Relaxed point defects in TiV2O7 (Pa-3)

Each is one defect in a periodic cell, named by the atoms that it adds and removes. Nearby atoms may have rearranged, and its site needn't be the most stable one. Unless it was free, the lattice is the bulk crystal's, which may come from another functional.

Mn in place of one Ti atom (MnO56Ti7V16, charge +3, atomic moments summing to 2 μB), loosely relaxed in r2SCAN:
80
Lattice="8.567 8.567 0 8.567 0 -8.567 0 8.567 -8.567" pbc="T T T"
O 9.429 8.002 -15.584
O 12.036 12.36 -15.458
V 9.577 7.56 -13.936
V 11.868 11.863 -13.835
O 9.137 5.935 -13.736
O 12.344 10.247 -13.692
O 11.189 7.764 -13.463
O 10.243 12.026 -13.372
O 8.539 8.571 -12.932
O 12.882 12.87 -12.812
O 5.916 9.443 -12.298
O 15.524 13.725 -12.268
O 8.033 11.204 -11.992
O 13.431 15.514 -11.991
V 7.555 9.581 -11.86
V 13.901 13.897 -11.804
O 9.458 4.853 -11.224
O 3.408 9.12 -11.181
O 11.978 9.11 -11.218
O 9.377 13.471 -11.194
O 7.762 9.098 -10.251
O 13.735 13.446 -10.181
V 9.58 5.279 -9.584
V 3.207 9.544 -9.561
V 11.845 9.598 -9.601
V 9.574 13.935 -9.573
O 12.29 11.227 -9.47
O 9.101 6.88 -9.379
O 9.082 15.561 -9.414
O 3.636 11.172 -9.349
O 11.214 5.135 -9.101
O 1.54 9.367 -9.139
O 10.244 9.381 -9.097
O 11.2 13.739 -9.131
O 8.57 4.215 -8.602
O 4.207 8.526 -8.554
Ti 8.568 8.568 -8.569
O 12.929 8.608 -8.586
Ti 12.85 12.851 -8.571
O 8.564 12.921 -8.538
O 5.936 3.397 -8.008
O 6.892 7.756 -8.043
O 15.597 7.767 -7.999
O 5.921 12 -8.037
O 13.499 5.962 -7.791
O 8.035 10.255 -7.76
O 8.055 1.573 -7.725
O 4.848 5.908 -7.67
V 7.561 3.2 -7.567
V 13.928 7.589 -7.579
V 7.555 11.857 -7.555
V 5.291 7.537 -7.539
O 3.401 3.688 -6.96
O 9.374 8.039 -6.889
O 13.728 8.013 -5.959
O 7.758 3.665 -5.947
O 5.157 8.024 -5.923
O 7.679 12.283 -5.916
V 3.236 3.235 -5.337
V 9.581 7.553 -5.28
O 3.706 1.619 -5.151
O 9.102 5.931 -5.149
O 1.613 3.407 -4.872
O 11.219 7.69 -4.842
O 4.255 4.262 -4.329
Ti 8.568 4.285 -4.286
Ti 4.285 8.567 -4.286
Ti 12.851 8.567 -4.286
Ti 8.569 12.848 -4.285
O 8.597 8.562 -4.207
O 6.892 5.109 -3.769
O 5.946 9.369 -3.677
O 4.789 6.885 -3.448
O 8.001 11.198 -3.403
V 5.267 5.27 -3.305
V 7.558 9.573 -3.203
O 5.099 4.773 -1.682
O 7.706 9.131 -1.556
Mn 0 0.001 -0.002
Ti 4.284 4.283 -0.004

Mn in place of one Ti atom (MnO56Ti7V16, charge +1, atomic moments summing to 2 μB), loosely relaxed in r2SCAN:
80
Lattice="8.567 8.567 0 8.567 0 -8.567 0 8.567 -8.567" pbc="T T T"
O 9.382 8.036 -15.564
O 12.025 12.358 -15.457
V 9.567 7.561 -13.938
V 11.863 11.86 -13.842
O 9.125 5.94 -13.735
O 12.351 10.244 -13.686
O 11.185 7.766 -13.478
O 10.249 12.021 -13.353
O 8.54 8.567 -12.911
O 12.884 12.875 -12.822
O 5.915 9.447 -12.298
O 15.519 13.727 -12.274
O 8.03 11.203 -11.99
O 13.43 15.515 -11.985
V 7.55 9.585 -11.854
V 13.9 13.896 -11.806
O 9.455 4.843 -11.22
O 3.405 9.122 -11.188
O 11.98 9.102 -11.212
O 9.364 13.469 -11.185
O 7.746 9.097 -10.245
O 13.73 13.434 -10.187
V 9.588 5.286 -9.589
V 3.205 9.555 -9.565
V 11.845 9.592 -9.595
V 9.572 13.933 -9.567
O 12.296 11.219 -9.462
O 9.103 6.895 -9.392
O 3.651 11.177 -9.358
O 9.089 15.554 -9.382
O 11.209 5.148 -9.102
O 1.568 9.367 -9.112
O 10.24 9.396 -9.1
O 11.196 13.732 -9.128
O 8.572 4.23 -8.598
O 4.225 8.537 -8.56
Ti 8.568 8.568 -8.569
O 12.909 8.597 -8.58
Ti 12.851 12.851 -8.57
O 8.564 12.906 -8.542
O 5.94 3.403 -8.012
O 6.895 7.741 -8.04
O 15.568 7.768 -8.028
O 5.927 11.989 -8.036
O 8.047 1.58 -7.758
O 13.485 5.957 -7.782
O 4.842 5.915 -7.679
O 8.032 10.24 -7.747
V 7.564 3.202 -7.573
V 13.93 7.579 -7.574
V 7.548 11.85 -7.55
V 5.29 7.542 -7.544
O 3.405 3.7 -6.954
O 9.391 8.038 -6.895
O 7.771 3.665 -5.955
O 13.731 8.013 -5.952
O 5.155 8.031 -5.928
O 7.681 12.292 -5.919
V 3.236 3.237 -5.335
V 9.586 7.549 -5.286
O 3.706 1.618 -5.155
O 9.105 5.931 -5.152
O 1.618 3.406 -4.865
O 11.22 7.686 -4.842
Ti 4.284 0 -4.286
Ti 0.001 4.282 -4.285
O 4.254 4.257 -4.32
Ti 8.568 4.284 -4.286
Ti 4.285 8.567 -4.286
O 8.596 8.565 -4.228
O 6.887 5.114 -3.787
O 5.951 9.366 -3.662
O 4.784 6.888 -3.454
O 8.01 11.194 -3.404
V 5.273 5.273 -3.299
V 7.569 9.571 -3.202
O 5.11 4.775 -1.683
O 7.754 9.098 -1.576
Mn 0.001 0 -0.002
Ti 4.284 4.284 -0.003

Mn in place of one Ti atom (MnO56Ti7V16, charge -1, atomic moments summing to 3.9 μB), loosely relaxed in r2SCAN:
80
Lattice="8.567 8.567 0 8.567 0 -8.567 0 8.567 -8.567" pbc="T T T"
O 12.028 12.333 -15.458
O 9.514 7.98 -15.446
V 9.604 7.528 -13.862
V 11.854 11.851 -13.847
O 9.149 5.884 -13.718
O 12.286 10.226 -13.695
O 10.241 12.029 -13.374
O 11.22 7.709 -13.348
O 8.53 8.557 -12.86
O 12.887 12.857 -12.817
O 5.916 9.452 -12.29
O 15.51 13.771 -12.292
O 8.04 11.201 -11.989
O 13.396 15.507 -11.947
V 7.546 9.586 -11.838
V 13.898 13.895 -11.804
O 9.463 4.827 -11.204
O 12.018 9.102 -11.179
O 3.395 9.153 -11.233
O 9.384 13.445 -11.199
O 7.719 9.12 -10.215
O 13.763 13.409 -10.187
V 9.579 5.287 -9.583
V 3.209 9.582 -9.597
V 11.855 9.588 -9.572
V 9.588 13.927 -9.583
O 12.292 11.223 -9.454
O 9.091 6.903 -9.421
O 3.692 11.199 -9.381
O 9.105 15.53 -9.42
O 11.224 13.744 -9.151
O 11.194 5.15 -9.086
O 1.604 9.419 -9.137
O 10.235 9.404 -9.108
O 8.546 4.246 -8.592
O 4.24 8.527 -8.604
Ti 8.568 8.567 -8.57
Ti 12.851 12.851 -8.57
O 12.897 8.607 -8.535
O 8.588 12.887 -8.547
O 5.941 11.984 -8.053
O 5.911 3.39 -7.99
O 6.902 7.73 -8.032
O 15.533 7.714 -8.003
O 13.443 5.935 -7.758
O 8.03 1.603 -7.719
O 4.844 5.911 -7.687
O 8.044 10.231 -7.718
V 7.547 3.206 -7.556
V 5.282 7.546 -7.568
V 7.555 11.846 -7.556
V 13.927 7.552 -7.542
O 3.372 3.725 -6.953
O 9.417 8.015 -6.925
O 5.119 8.031 -5.961
O 7.751 3.689 -5.94
O 13.741 7.982 -5.907
O 7.672 12.307 -5.934
V 3.237 3.24 -5.336
V 9.59 7.548 -5.302
O 3.739 1.628 -5.192
O 9.096 5.933 -5.151
O 11.221 7.683 -4.851
O 1.625 3.364 -4.848
Ti 4.285 0.001 -4.286
Ti 0.001 4.284 -4.286
O 4.248 4.278 -4.324
Ti 8.568 4.284 -4.287
Ti 4.285 8.567 -4.287
O 8.607 8.577 -4.28
O 6.894 5.105 -3.767
O 5.917 9.425 -3.792
O 4.85 6.908 -3.445
O 7.986 11.25 -3.421
V 5.281 5.283 -3.294
V 7.533 9.606 -3.279
O 5.107 4.801 -1.682
O 7.623 9.154 -1.695
Ti 4.284 4.284 -0.003
Mn 8.568 8.567 -0.003

Mn in place of one Ti atom (MnO56Ti7V16, charge -3, atomic moments summing to 1.9 μB), loosely relaxed in r2SCAN:
80
Lattice="8.567 8.567 0 8.567 0 -8.567 0 8.567 -8.567" pbc="T T T"
O 9.244 8.076 -15.462
O 12.042 12.419 -15.421
V 9.554 7.574 -13.887
V 11.884 11.885 -13.817
O 9.174 5.919 -13.712
O 12.406 10.28 -13.686
O 11.208 7.81 -13.537
O 10.266 12.02 -13.319
O 8.57 8.547 -12.763
O 12.898 12.903 -12.777
O 5.93 9.477 -12.342
O 15.546 13.786 -12.269
O 8.046 11.212 -11.933
O 13.431 15.539 -11.918
V 7.533 9.602 -11.798
V 13.927 13.924 -11.774
O 9.48 4.79 -11.207
O 11.928 9.088 -11.227
O 3.433 9.166 -11.214
O 9.338 13.513 -11.209
O 7.617 9.131 -10.164
O 13.795 13.43 -10.155
V 9.599 5.336 -9.603
V 3.253 9.545 -9.559
V 11.791 9.608 -9.613
V 9.566 13.883 -9.558
O 9.143 6.968 -9.521
O 12.32 11.215 -9.495
O 3.61 11.192 -9.309
O 9.029 15.444 -9.254
O 10.154 9.517 -9.152
O 11.222 13.735 -9.174
O 11.21 5.193 -9.086
O 1.68 9.23 -9.055
O 8.529 4.387 -8.564
O 4.377 8.553 -8.59
Ti 8.568 8.567 -8.57
O 12.759 8.581 -8.551
O 8.606 12.746 -8.575
Ti 12.851 12.85 -8.57
O 15.457 7.904 -8.085
O 5.925 11.941 -8.053
O 5.914 3.398 -7.966
O 6.982 7.617 -7.988
O 8.107 1.689 -7.885
O 13.525 5.942 -7.831
V 7.569 3.25 -7.581
O 4.815 5.919 -7.646
V 13.884 7.589 -7.581
O 7.992 10.166 -7.619
V 5.345 7.526 -7.527
V 7.535 11.797 -7.536
O 3.341 3.703 -6.985
O 9.519 8.003 -6.975
O 7.797 3.621 -5.93
O 5.208 8.046 -5.913
O 13.703 7.968 -5.926
O 7.656 12.344 -5.933
V 3.209 3.21 -5.366
V 9.602 7.533 -5.341
O 3.705 1.596 -5.221
O 9.09 5.922 -5.206
O 1.591 3.349 -4.872
O 11.206 7.658 -4.798
O 4.238 4.232 -4.363
O 8.566 8.588 -4.376
Ti 4.285 0 -4.287
Ti 0.002 4.284 -4.286
Ti 8.568 4.284 -4.286
Ti 4.284 8.567 -4.287
O 6.869 5.114 -3.821
O 5.927 9.324 -3.604
O 4.729 6.854 -3.454
O 7.962 11.216 -3.428
V 5.251 5.25 -3.323
V 7.582 9.561 -3.253
O 5.093 4.715 -1.719
O 7.892 9.058 -1.678
Ti 4.284 4.284 -0.003
Mn 8.568 8.567 -0.004

Mn in place of one Ti atom (MnO56Ti7V16, charge -2, atomic moments summing to 4.8 μB), loosely relaxed in r2SCAN:
80
Lattice="8.567 8.567 0 8.567 0 -8.567 0 8.567 -8.567" pbc="T T T"
O 15.539 16.028 -16.476
O 12.021 12.256 -15.492
V 9.63 7.482 -13.945
V 11.841 11.836 -13.869
O 12.254 10.212 -13.68
O 10.222 12.033 -13.44
O 11.193 7.703 -13.29
O 8.457 8.528 -13.071
O 12.873 12.85 -12.852
O 15.486 13.802 -12.373
O 5.911 9.399 -12.192
O 8.028 11.147 -12.093
V 7.582 9.523 -11.924
O 13.324 15.475 -11.917
V 13.886 13.881 -11.824
O 3.339 9.161 -11.296
O 9.41 4.941 -11.23
O 12.079 9.109 -11.158
O 9.418 13.279 -11.189
O 7.946 9.012 -10.347
O 16.038 9.227 -10.168
O 13.793 13.327 -10.226
V 3.192 9.629 -9.65
O 9.237 15.535 -9.673
V 9.532 5.214 -9.559
V 9.646 13.938 -9.628
V 11.923 9.552 -9.53
O 3.849 11.193 -9.434
O 12.197 11.223 -9.403
O 9.009 6.787 -9.196
O 11.293 13.789 -9.168
O 11.159 5.06 -9.114
O 10.349 9.192 -9.009
O 8.549 4.056 -8.684
Ti 4.285 4.283 -8.569
O 4.056 8.46 -8.591
Ti 8.568 8.567 -8.57
O 13.08 8.674 -8.549
O 8.588 13.077 -8.456
O 6.787 7.942 -8.131
O 5.843 3.344 -7.972
O 5.977 12.074 -8.026
O 8.127 10.347 -7.943
O 4.938 5.911 -7.736
O 13.287 5.941 -7.705
V 5.213 7.582 -7.61
V 7.604 11.92 -7.58
O 7.899 1.597 -7.469
V 7.49 3.194 -7.513
V 13.944 7.505 -7.489
O 1.097 7.908 -6.973
O 3.344 3.808 -6.912
O 9.19 8.122 -6.793
O 7.718 3.853 -5.952
O 5.057 8.025 -5.982
O 7.725 12.193 -5.91
O 13.797 7.974 -5.843
V 3.25 3.254 -5.315
O 3.812 1.66 -5.221
O 0.602 5.835 -5.237
V 9.554 7.611 -5.215
O 9.108 5.987 -5.047
O 11.225 7.736 -4.947
O 1.649 3.332 -4.768
O 4.262 4.285 -4.285
Ti 8.568 4.283 -4.287
Ti 4.284 8.567 -4.287
Ti 12.851 8.567 -4.286
Ti 8.568 12.851 -4.286
O 8.678 8.606 -4.068
O 5.943 9.432 -3.85
O 6.914 5.102 -3.7
O 4.882 6.924 -3.459
V 5.296 5.299 -3.271
O 7.967 11.3 -3.336
V 7.506 9.653 -3.195
O 5.116 4.879 -1.648
O 1.597 1.106 -0.664
Ti 4.285 4.284 -0.003
Mn 8.568 8.566 -0.005

Mn in place of one Ti atom (MnO56Ti7V16, atomic moments summing to 2.9 μB), relaxed in r2SCAN:
80
Lattice="8.567 8.567 0 8.567 0 -8.567 0 8.567 -8.567" pbc="T T T"
O 9.382 8.039 -15.549
O 12.022 12.356 -15.452
V 9.572 7.557 -13.935
V 11.862 11.86 -13.841
O 9.133 5.93 -13.735
O 12.35 10.246 -13.685
O 11.19 7.765 -13.471
O 10.248 12.019 -13.352
O 8.544 8.563 -12.905
O 12.884 12.876 -12.816
O 5.922 9.45 -12.301
O 15.519 13.739 -12.279
O 8.034 11.203 -11.987
O 13.424 15.514 -11.971
V 7.552 9.585 -11.852
V 13.901 13.898 -11.804
O 9.455 4.84 -11.219
O 3.412 9.132 -11.202
O 11.979 9.099 -11.207
O 9.367 13.464 -11.189
O 7.743 9.095 -10.243
O 13.742 13.428 -10.186
V 9.587 5.287 -9.588
V 3.205 9.567 -9.576
V 11.848 9.588 -9.591
V 9.577 13.93 -9.572
O 12.298 11.218 -9.462
O 9.1 6.897 -9.396
O 3.666 11.186 -9.362
O 9.092 15.541 -9.38
O 11.205 5.153 -9.103
O 1.589 9.373 -9.105
O 10.24 9.4 -9.097
O 11.205 13.733 -9.135
O 8.564 4.238 -8.597
O 4.231 8.537 -8.567
Ti 8.568 8.568 -8.57
O 12.904 8.597 -8.572
Ti 12.851 12.851 -8.57
O 8.572 12.897 -8.543
O 5.931 3.401 -8.005
O 6.895 7.736 -8.043
O 15.546 7.762 -8.035
O 5.931 11.983 -8.036
O 8.045 1.594 -7.759
O 13.47 5.949 -7.778
O 4.839 5.916 -7.679
O 8.035 10.237 -7.744
V 7.56 3.205 -7.568
V 13.931 7.567 -7.564
V 7.548 11.848 -7.551
V 5.288 7.546 -7.549
O 3.394 3.705 -6.955
O 9.393 8.04 -6.897
O 7.769 3.671 -5.951
O 5.156 8.034 -5.932
O 13.724 8.003 -5.938
O 7.681 12.295 -5.921
V 3.235 3.235 -5.337
V 9.584 7.549 -5.288
O 3.711 1.619 -5.17
O 9.102 5.931 -5.154
O 1.618 3.395 -4.861
O 11.213 7.684 -4.839
Ti 0.001 4.283 -4.286
O 4.253 4.257 -4.325
Ti 8.568 4.284 -4.286
Ti 4.284 8.567 -4.286
Ti 12.851 8.567 -4.286
O 8.592 8.57 -4.234
O 6.888 5.116 -3.787
O 5.946 9.368 -3.668
O 4.785 6.887 -3.455
O 8.003 11.203 -3.405
V 5.274 5.273 -3.299
V 7.564 9.577 -3.204
O 5.113 4.777 -1.688
O 7.753 9.095 -1.591
Mn 0.001 0 -0.002
Ti 4.284 4.284 -0.003

Mn in place of one Ti atom (MnO56Ti7V16, charge +2, atomic moments summing to 1.2 μB), relaxed in r2SCAN:
80
Lattice="8.567 8.567 0 8.567 0 -8.567 0 8.567 -8.567" pbc="T T T"
O 9.418 8.017 -15.58
O 12.034 12.356 -15.459
V 9.572 7.558 -13.944
V 11.866 11.861 -13.839
O 9.123 5.938 -13.739
O 12.342 10.242 -13.688
O 11.19 7.76 -13.473
O 10.246 12.027 -13.361
O 8.537 8.571 -12.931
O 12.883 12.868 -12.814
O 5.914 9.446 -12.298
O 15.521 13.723 -12.27
O 8.036 11.199 -11.993
O 13.434 15.514 -11.992
V 7.552 9.582 -11.861
V 13.901 13.897 -11.804
O 9.458 4.852 -11.221
O 3.408 9.117 -11.182
O 11.976 9.103 -11.215
O 9.371 13.468 -11.191
O 7.756 9.095 -10.251
O 13.731 13.446 -10.181
V 9.585 5.282 -9.585
V 3.206 9.549 -9.561
V 11.845 9.598 -9.601
V 9.574 13.937 -9.571
O 12.29 11.226 -9.474
O 9.102 6.889 -9.382
O 3.648 11.173 -9.354
O 9.094 15.563 -9.411
O 11.208 5.139 -9.095
O 1.549 9.384 -9.141
O 10.245 9.389 -9.095
O 11.197 13.739 -9.125
O 8.569 4.218 -8.603
O 4.207 8.524 -8.552
Ti 8.568 8.568 -8.57
O 12.929 8.609 -8.587
Ti 12.85 12.851 -8.571
O 8.565 12.919 -8.538
O 5.94 3.397 -8.014
O 6.892 7.748 -8.045
O 15.587 7.75 -7.998
O 5.927 11.996 -8.043
O 13.488 5.961 -7.786
O 8.034 10.247 -7.758
O 8.042 1.571 -7.729
O 4.848 5.908 -7.666
V 7.561 3.198 -7.57
V 13.93 7.584 -7.578
V 7.55 11.854 -7.554
V 5.291 7.537 -7.539
O 3.404 3.688 -6.96
O 9.379 8.042 -6.889
O 13.727 8.016 -5.958
O 7.766 3.667 -5.95
O 5.16 8.031 -5.925
O 7.68 12.283 -5.919
V 3.235 3.235 -5.338
V 9.583 7.553 -5.279
O 3.702 1.618 -5.15
O 9.098 5.936 -5.148
O 1.616 3.41 -4.869
O 11.221 7.686 -4.841
Ti 0.002 4.282 -4.285
O 4.255 4.263 -4.327
Ti 8.568 4.284 -4.285
Ti 4.285 8.567 -4.286
Ti 12.851 8.566 -4.286
O 8.599 8.563 -4.207
O 6.889 5.107 -3.778
O 5.946 9.374 -3.667
O 4.792 6.89 -3.453
O 8.013 11.196 -3.4
V 5.269 5.272 -3.302
V 7.563 9.575 -3.194
O 5.101 4.776 -1.682
O 7.717 9.117 -1.559
Mn 0.001 0 -0.002
Ti 4.284 4.283 -0.003
